Relaxed structures: Fm-3m Ir(110) on P42/mnm RuO2(100)

4 cells of Ir(110) on 3 of RuO2(100), with [1-10] along [01-1]; the film is strained by +1.0% and −0.6% in the plane and +0.1% along its normal. The learned potential PET-MAD placed the film on the substrate, for up to three pairs of terminations. DFT then relaxed up to 6 Å on each side of the interface, with the rest of the substrate held and the rest of the film rigid, and the same atoms of each slab alone.

The interface (Ir36O36Ru18), relaxed in r2SCAN+rVV10:
90
Lattice="3.1103 4.4686 0 -6.2205 4.4686 0 0 0 38.4" pbc="T T F"
O -0.001 1.589 6.655
O -3.111 6.058 6.655
O -0.001 6.058 6.655
Ru -1.556 2.157 7.583
Ru -4.666 6.625 7.583
Ru -1.556 6.625 7.583
O -3.109 3.132 8.428
O 0.001 3.132 8.428
O -3.109 7.601 8.428
O -4.665 5.34 8.955
O -1.555 5.34 8.955
O 1.555 5.34 8.955
Ru 0 0.006 9.824
Ru -3.11 4.475 9.824
Ru 0 4.475 9.824
O -4.665 3.604 10.692
O -1.554 3.604 10.692
O 1.556 3.604 10.692
O 0.001 1.369 11.203
O -3.11 5.838 11.203
O 0.001 5.838 11.203
Ru -1.555 2.234 12.067
Ru 1.555 2.234 12.067
Ru -1.555 6.703 12.067
O -3.11 3.104 12.936
O 0 3.104 12.936
O -3.11 7.572 12.936
O -4.665 5.338 13.432
O -1.555 5.338 13.432
O 1.555 5.338 13.432
Ru -3.108 4.471 14.292
Ru 0 4.461 14.301
Ru 3.107 4.466 14.298
O -4.662 3.61 15.147
O -1.55 3.594 15.159
O 1.551 3.587 15.166
O 0.01 1.339 15.694
O -3.108 5.836 15.674
O -0.017 5.832 15.67
Ru -1.564 2.235 16.529
Ru -1.572 6.753 16.518
Ru -4.648 6.695 16.563
O 0.024 3.103 17.337
O -3.12 3.158 17.334
O -3.117 7.652 17.366
O -1.582 5.415 17.943
O 1.528 5.407 17.949
O -4.635 5.403 18.03
Ru -0.072 4.458 18.676
Ru -0.038 0.033 18.797
Ru -3.059 4.436 18.776
O -1.496 3.261 19.447
O 1.502 3.52 19.493
O -1.659 7.841 19.582
Ir -0.928 2.212 20.997
Ir -2.443 6.557 21.01
Ir 0.709 4.396 21.075
Ir -4.013 4.454 21.089
Ir 2.997 4.443 22.344
Ir -0.105 6.625 22.342
Ir 1.447 2.171 22.361
Ir -1.651 4.41 22.36
Ir -0.884 2.182 23.655
Ir -3.998 4.406 23.711
Ir 0.666 4.406 23.693
Ir -2.436 6.635 23.674
Ir 1.442 2.182 25.067
Ir -1.658 4.401 25.066
Ir 3.003 4.408 25.058
Ir -0.112 6.647 25.064
Ir -0.886 2.177 26.422
Ir -3.996 4.411 26.422
Ir 0.669 4.411 26.422
Ir -2.441 6.646 26.422
Ir 1.447 2.175 27.739
Ir -1.663 4.41 27.739
Ir 3.002 4.41 27.739
Ir -0.108 6.644 27.739
Ir -0.885 2.176 29.118
Ir -3.995 4.41 29.118
Ir 0.67 4.41 29.118
Ir -2.44 6.645 29.118
Ir 1.449 2.175 30.518
Ir -1.661 4.409 30.518
Ir 3.005 4.409 30.518
Ir -0.106 6.643 30.518
Ir -0.882 2.172 31.713
Ir -3.992 4.407 31.713
Ir 0.673 4.407 31.713
Ir -2.437 6.641 31.713

The strained slab of Fm-3m Ir(110) alone (Ir36), relaxed in r2SCAN+rVV10:
36
Lattice="3.1103 4.4686 0 -6.2205 4.4686 0 0 0 24" pbc="T T F"
Ir -0.884 2.193 6.713
Ir -3.994 4.427 6.713
Ir 0.671 4.427 6.713
Ir -2.439 6.661 6.713
Ir 1.448 2.192 7.906
Ir -1.662 4.426 7.906
Ir 3.003 4.426 7.906
Ir -0.107 6.661 7.906
Ir -0.885 2.192 9.313
Ir -3.995 4.427 9.313
Ir 0.67 4.427 9.313
Ir -2.44 6.661 9.313
Ir 1.448 2.193 10.655
Ir -1.662 4.427 10.655
Ir 3.003 4.427 10.655
Ir -0.107 6.661 10.655
Ir -0.885 2.193 12.007
Ir -3.995 4.428 12.007
Ir 0.671 4.428 12.007
Ir -2.44 6.662 12.007
Ir 1.448 2.192 13.325
Ir -1.662 4.426 13.325
Ir 3.003 4.426 13.325
Ir -0.107 6.66 13.325
Ir -0.884 2.192 14.703
Ir -3.994 4.426 14.703
Ir 0.671 4.426 14.703
Ir -2.439 6.661 14.703
Ir 1.45 2.191 16.104
Ir -1.66 4.425 16.104
Ir 3.006 4.425 16.104
Ir -0.105 6.66 16.104
Ir -0.881 2.188 17.298
Ir -3.991 4.423 17.298
Ir 0.674 4.423 17.298
Ir -2.436 6.657 17.298
